Relaxed surfaces of TiAs (P63/mmc)

Miller indices refer to the conventional cell with roughly a = 3.6 Å, c = 12.1 Å. A slab's termination, or an adsorbate's site, needn't be the most stable one. Unless it was free, the lattice is the bulk crystal's, which may come from another functional.

A (0001) slab with As4 beyond the crystal's formula (12 As and 8 Ti atoms), relaxed in r2SCAN:
20
Lattice="3.6422 0 0 0 6.3085 0 0 0 32.7429" pbc="T T F"
As 1.821 1.083 9.079
As 1.821 3.24 10.195
As 0 6.198 10.288
Ti 1.821 1.148 11.818
Ti 0 4.089 11.758
As 1.821 5.249 13.327
As 0 2.109 13.395
Ti 1.821 1.013 14.939
Ti 0 4.241 14.933
As 0 0 16.371
As 1.821 3.154 16.371
Ti 0 2.068 17.81
Ti 1.821 5.296 17.804
As 0 4.2 19.348
As 1.821 1.059 19.415
Ti 1.821 5.161 20.924
Ti 0 2.22 20.985
As 0 0.11 22.454
As 1.821 3.068 22.548
As 1.821 5.225 23.664

A (0001) slab with As beyond the crystal's formula (5 As and 4 Ti atoms), relaxed in r2SCAN:
9
Lattice="3.6422 0 0 -1.8211 3.1542 0 0 0 26.7286" pbc="T T F"
As 0 0 7.389
Ti 0 2.103 8.705
As 1.821 1.051 10.367
Ti 0 2.103 11.92
As 0 0 13.364
Ti 1.821 1.051 14.809
As 0 2.103 16.362
Ti 1.821 1.051 18.023
As 0 0 19.34

A (0001) slab (10 As and 10 Ti atoms), relaxed in r2SCAN:
20
Lattice="3.6422 0 0 0 6.3085 0 0 0 29.5558" pbc="T T F"
Ti 1.821 5.147 7.733
As 0 0.137 8.653
As 1.821 3.019 8.683
Ti 1.821 1.015 10.193
Ti 0 4.236 10.151
As 0 2.109 11.741
As 1.821 5.251 11.78
Ti 1.821 1.062 13.348
Ti 0 4.19 13.353
As 0 0 14.778
As 1.821 3.154 14.778
Ti 0 2.118 16.203
Ti 1.821 5.247 16.208
As 1.821 1.057 17.776
As 0 4.199 17.814
Ti 0 2.072 19.405
Ti 1.821 5.294 19.363
As 1.821 3.289 20.873
As 0 6.172 20.903
Ti 1.821 1.162 21.823
